Relaxed structures: R32 Ni3S2(10-11) on I41/amd Sn(110)

4 cells of Ni3S2(10-11) on 5 of Sn(110), with [1-10-1] along [1-10]; the film is strained by +2.7% and −1.1% in the plane and −0.6% along its normal. The learned potential PET-MAD placed the film on the substrate, for up to three pairs of terminations. DFT then relaxed up to 6 Å on each side of the interface, with the rest of the substrate held and the rest of the film rigid, and the same atoms of each slab alone.

The interface (36 Ni, 24 S and 30 Sn atoms), relaxed in r2SCAN+rVV10:
90
Lattice="0 8.254 0 -7.9632 4.127 0 0 0 35.84" pbc="T T F"
Sn -6.366 4.132 6.765
Sn -3.181 4.132 6.765
Sn -7.958 8.259 6.765
Sn -4.773 8.259 6.765
Sn -1.588 8.259 6.765
Sn -2.378 2.068 8.752
Sn -7.156 6.195 8.752
Sn -3.97 6.195 8.752
Sn -0.785 6.195 8.752
Sn -5.563 10.322 8.752
Sn -7.953 4.132 10.886
Sn -4.768 4.132 10.886
Sn -1.582 4.132 10.886
Sn -6.36 8.259 10.886
Sn -3.175 8.259 10.886
Sn -3.745 2.157 12.923
Sn -0.571 2.162 12.889
Sn -5.335 6.246 12.946
Sn -2.232 6.213 12.921
Sn -6.984 10.354 12.935
Sn -6.439 4.306 14.937
Sn -1.662 8.45 14.865
Sn -0.107 4.239 15.009
Sn -4.856 8.476 15.002
Sn -3.199 4.221 15.142
Sn -5.224 10.721 16.933
Sn -6.692 6.496 16.994
Sn -0.373 6.521 17.005
Sn -3.523 6.587 17.116
Sn -1.935 2.1 17.179
Ni -1.767 7.933 18.725
Ni -5.731 7.806 18.983
Ni -5.674 3.688 19.102
Ni -1.731 3.687 19.135
S -7.668 4.688 19.111
S -7.714 8.761 19.117
S -3.702 4.622 19.157
S -3.763 8.854 19.176
Ni -3.711 6.737 19.937
Ni -7.769 10.865 19.94
Ni -7.719 6.718 20.086
Ni -3.739 2.599 20.163
S -5.712 6.739 21.043
S -1.744 6.75 21.042
S -1.733 2.59 21.111
Ni -6.717 4.688 21.118
Ni -2.737 4.729 21.141
Ni -6.724 8.828 21.094
Ni -2.699 8.786 21.081
S -5.768 10.86 21.085
Ni -5.671 7.725 23.036
Ni -1.693 7.719 23.047
Ni -5.687 3.593 23.058
Ni -1.693 3.599 23.062
S -7.691 4.616 23.113
S -3.717 4.621 23.118
S -7.681 8.744 23.104
S -3.696 8.731 23.102
Ni -3.709 2.536 24.078
Ni -7.691 6.663 24.078
Ni -3.709 6.663 24.078
Ni -7.691 10.79 24.078
S -1.715 2.534 25.05
S -5.697 6.661 25.05
S -1.715 6.661 25.05
S -5.697 10.788 25.05
Ni -6.678 4.618 25.092
Ni -2.697 4.618 25.092
Ni -6.678 8.745 25.092
Ni -2.697 8.745 25.092
Ni -5.611 3.513 27.007
Ni -1.629 3.513 27.007
Ni -5.611 7.64 27.007
Ni -1.629 7.64 27.007
S -7.627 4.58 27.092
S -3.645 4.58 27.092
S -7.627 8.707 27.092
S -3.645 8.707 27.092
Ni -3.663 2.532 28.105
Ni -7.644 6.659 28.105
Ni -3.663 6.659 28.105
Ni -7.644 10.786 28.105
Ni -6.47 4.666 28.951
Ni -2.488 4.666 28.951
Ni -6.47 8.793 28.951
Ni -2.488 8.793 28.951
S -1.694 2.589 29.09
S -5.675 6.716 29.09
S -1.694 6.716 29.09
S -5.675 10.843 29.09

The slab of I41/amd Sn(110) alone (30 Sn atoms), relaxed in r2SCAN+rVV10:
30
Lattice="0 8.254 0 -7.9632 4.127 0 0 0 24" pbc="T T F"
Sn -6.366 4.132 6.873
Sn -3.181 4.132 6.873
Sn -7.958 8.259 6.873
Sn -4.773 8.259 6.873
Sn -1.588 8.259 6.873
Sn -2.378 2.068 8.86
Sn -7.156 6.195 8.86
Sn -3.97 6.195 8.86
Sn -0.785 6.195 8.86
Sn -5.563 10.322 8.86
Sn -7.953 4.132 10.993
Sn -4.768 4.132 10.993
Sn -1.582 4.132 10.993
Sn -6.36 8.259 10.993
Sn -3.175 8.259 10.993
Sn -1.188 1.933 13.014
Sn -5.966 6.059 13.014
Sn -2.78 6.059 13.014
Sn -7.559 10.187 13.014
Sn -4.373 10.187 13.014
Sn -6.291 3.992 15.248
Sn -3.106 3.992 15.248
Sn -7.884 8.12 15.249
Sn -4.699 8.12 15.249
Sn -1.513 8.119 15.248
Sn -2.947 1.727 17.176
Sn -7.725 5.853 17.175
Sn -4.539 5.854 17.175
Sn -1.354 5.855 17.176
Sn -6.132 9.981 17.177

The strained slab of R32 Ni3S2(10-11) alone (36 Ni and 24 S atoms), relaxed in r2SCAN+rVV10:
60
Lattice="0 8.254 0 -7.9632 4.127 0 0 0 23.04" pbc="T T F"
S -7.594 4.625 6.49
S -3.612 4.625 6.49
S -7.594 8.752 6.49
S -3.612 8.752 6.49
Ni -5.598 3.767 6.632
Ni -1.617 3.767 6.633
Ni -5.599 7.894 6.632
Ni -1.617 7.894 6.632
Ni -3.665 2.565 7.479
Ni -7.647 6.692 7.479
Ni -3.665 6.692 7.479
Ni -7.647 10.82 7.479
S -1.7 2.574 8.49
S -5.682 6.701 8.49
S -1.7 6.701 8.49
S -5.682 10.828 8.49
Ni -6.715 4.682 8.566
Ni -2.733 4.682 8.566
Ni -6.715 8.809 8.566
Ni -2.733 8.809 8.566
Ni -5.642 3.575 10.479
Ni -1.66 3.575 10.479
S -7.652 4.596 10.549
S -3.67 4.596 10.549
Ni -5.642 7.702 10.479
Ni -1.66 7.702 10.479
S -7.652 8.723 10.549
S -3.67 8.723 10.549
Ni -3.67 2.516 11.512
Ni -7.651 6.643 11.512
Ni -3.67 6.643 11.512
Ni -7.651 10.77 11.512
S -1.676 2.514 12.483
Ni -6.639 4.598 12.526
Ni -2.657 4.598 12.526
S -5.657 6.641 12.483
S -1.676 6.641 12.483
Ni -6.639 8.725 12.526
Ni -2.657 8.725 12.526
S -5.657 10.768 12.483
Ni -5.571 3.493 14.441
Ni -1.59 3.493 14.441
Ni -5.571 7.62 14.441
Ni -1.59 7.62 14.441
S -7.587 4.561 14.526
S -3.606 4.561 14.526
S -7.587 8.688 14.526
S -3.606 8.688 14.526
Ni -3.623 2.512 15.539
Ni -7.605 6.639 15.539
Ni -3.623 6.639 15.539
Ni -7.605 10.766 15.539
Ni -6.431 4.646 16.385
Ni -2.449 4.646 16.385
Ni -6.431 8.773 16.385
Ni -2.449 8.773 16.385
S -1.654 2.569 16.524
S -5.636 6.696 16.524
S -1.654 6.696 16.524
S -5.636 10.823 16.524
